Relaxed structures: Fm-3m LiCl(100) on Pnma Sr3GeO(010)

4 cells of LiCl(100) on 1 of Sr3GeO(010), with [01-1] along [100]; the film is strained by −0.8% and −1.0% in the plane and +0.8% along its normal. The learned potential PET-MAD placed the film on the substrate, for up to three pairs of terminations. DFT then relaxed up to 6 Å on each side of the interface, with the rest of the substrate held and the rest of the film rigid, and the same atoms of each slab alone.

The interface (32 Cl, 10 Ge, 32 Li, 10 O and 30 Sr atoms), relaxed in r2SCAN+rVV10:
114
Lattice="7.1166 0 0 0 7.1282 0 0 0 60.48" pbc="T T F"
O 3.639 3.915 7.237
Sr 5.51 5 7.435
Sr 2.041 5.384 7.478
Sr 3.467 2.792 9.264
Sr 7.018 0.613 9.54
Ge 0.242 3.669 9.591
Ge 3.856 6.902 9.551
Sr 5.536 5.107 11.687
Sr 2.006 5.509 11.672
O 0.027 0.052 12.008
O 3.579 3.509 12.08
Sr 5.129 1.579 12.366
Sr 1.606 1.997 12.37
Ge 3.441 0.027 14.564
Ge 6.999 3.537 14.564
Sr 3.603 3.969 14.564
Sr 0.045 6.723 14.564
Sr 5.167 1.61 16.787
Sr 1.608 1.954 16.787
O 0 0 17.081
O 3.558 3.564 17.081
Sr 5.508 5.174 17.376
Sr 1.95 5.518 17.376
Sr 7.072 0.405 19.599
Sr 3.513 3.159 19.599
Ge 0.117 3.591 19.599
Ge 3.675 7.101 19.599
Sr 5.508 5.174 21.821
Sr 1.95 5.518 21.821
O 0 0 22.116
O 3.558 3.564 22.116
Sr 5.167 1.61 22.41
Sr 1.608 1.954 22.41
Ge 3.441 0.027 24.633
Ge 6.999 3.537 24.633
Sr 3.603 3.969 24.633
Sr 0.045 6.723 24.633
Sr 5.189 1.637 26.801
Sr 1.667 1.94 26.897
O 3.592 3.582 27.127
O 0.01 0.028 27.19
Sr 1.955 5.51 27.432
Sr 5.511 5.18 27.45
Ge 3.734 0.07 29.338
Ge 0.26 3.664 29.614
Sr 6.958 0.425 29.683
Sr 3.53 3.151 29.744
Sr 2.65 5.912 31.857
O 3.765 3.909 32.038
Sr 6.008 3.929 32.314
Li 2.556 2.881 32.847
Cl 1.97 0.899 34.174
Cl 1.329 4.499 34.269
Li 6.998 0.461 35.058
Cl 5.493 2.306 35.171
Cl 5.303 5.926 35.182
Li 3.886 0.625 35.315
Li 6.731 4.176 35.592
Cl 0.117 0.533 37.704
Li 5.354 2.353 37.708
Li 5.313 5.902 37.705
Cl 3.58 0.573 37.752
Cl 3.576 4.115 37.836
Li 1.855 2.365 37.912
Cl 0.064 4.119 37.852
Li 1.868 5.868 37.908
Li 0.049 0.555 40.359
Li 3.607 0.555 40.359
Cl 1.828 2.337 40.359
Cl 5.387 2.337 40.359
Li 0.049 4.119 40.359
Li 3.607 4.119 40.359
Cl 1.828 5.901 40.359
Cl 5.387 5.901 40.359
Cl 0.049 0.555 42.922
Cl 3.607 0.555 42.922
Li 1.828 2.337 42.922
Li 5.387 2.337 42.922
Cl 0.049 4.119 42.922
Cl 3.607 4.119 42.922
Li 1.828 5.901 42.922
Li 5.387 5.901 42.922
Li 0.049 0.555 45.484
Li 3.607 0.555 45.484
Cl 1.828 2.337 45.484
Cl 5.387 2.337 45.484
Li 0.049 4.119 45.484
Li 3.607 4.119 45.484
Cl 1.828 5.901 45.484
Cl 5.387 5.901 45.484
Cl 0.049 0.555 48.047
Cl 3.607 0.555 48.047
Li 1.828 2.337 48.047
Li 5.387 2.337 48.047
Cl 0.049 4.119 48.047
Cl 3.607 4.119 48.047
Li 1.828 5.901 48.047
Li 5.387 5.901 48.047
Li 0.057 0.56 50.647
Li 3.615 0.56 50.647
Cl 1.828 2.335 50.581
Cl 5.387 2.335 50.581
Li 0.057 4.124 50.647
Li 3.615 4.124 50.647
Cl 1.828 5.899 50.581
Cl 5.387 5.899 50.581
Li 1.831 2.339 53.021
Li 5.389 2.339 53.021
Li 1.831 5.903 53.021
Li 5.389 5.903 53.021
Cl 0.052 0.552 53.2
Cl 3.61 0.552 53.2
Cl 0.052 4.116 53.2
Cl 3.61 4.116 53.2

The strained slab of Fm-3m LiCl(100) alone (32 Cl and 32 Li atoms), relaxed in r2SCAN+rVV10:
64
Lattice="7.1166 0 0 0 7.1282 0 0 0 32" pbc="T T F"
Cl 1.837 2.383 7.003
Cl 5.398 2.39 7.002
Cl 1.835 5.948 7.004
Cl 5.394 5.952 7
Li 0.057 0.608 7.193
Li 3.605 0.61 7.19
Li 0.053 4.173 7.182
Li 3.616 4.173 7.189
Li 1.831 2.383 9.542
Li 5.395 2.39 9.539
Li 5.387 5.948 9.537
Cl 0.057 0.599 9.62
Cl 3.615 0.602 9.623
Cl 0.056 4.168 9.623
Cl 3.618 4.166 9.62
Li 1.835 5.952 9.555
Li 0.056 0.603 12.159
Li 3.615 0.603 12.159
Cl 1.835 2.385 12.159
Cl 5.394 2.385 12.159
Li 0.056 4.167 12.159
Li 3.615 4.167 12.159
Cl 1.835 5.949 12.159
Cl 5.394 5.949 12.159
Cl 0.056 0.603 14.722
Cl 3.615 0.603 14.722
Li 1.835 2.385 14.722
Li 5.394 2.385 14.722
Cl 0.056 4.167 14.722
Cl 3.615 4.167 14.722
Li 1.835 5.949 14.722
Li 5.394 5.949 14.722
Li 0.056 0.603 17.284
Li 3.615 0.603 17.284
Cl 1.835 2.385 17.284
Cl 5.394 2.385 17.284
Li 0.056 4.167 17.284
Li 3.615 4.167 17.284
Cl 1.835 5.949 17.284
Cl 5.394 5.949 17.284
Cl 0.056 0.603 19.847
Cl 3.615 0.603 19.847
Li 1.835 2.385 19.847
Li 5.394 2.385 19.847
Cl 0.056 4.167 19.847
Cl 3.615 4.167 19.847
Li 1.835 5.949 19.847
Li 5.394 5.949 19.847
Li 0.064 0.608 22.448
Li 3.622 0.608 22.448
Cl 1.836 2.383 22.381
Cl 5.394 2.383 22.381
Li 0.064 4.172 22.448
Li 3.622 4.172 22.448
Cl 1.836 5.947 22.381
Cl 5.394 5.947 22.381
Li 1.838 2.387 24.822
Li 5.396 2.387 24.822
Li 1.838 5.951 24.822
Li 5.396 5.951 24.822
Cl 0.059 0.6 25
Cl 3.618 0.6 25
Cl 0.059 4.164 25
Cl 3.618 4.164 25
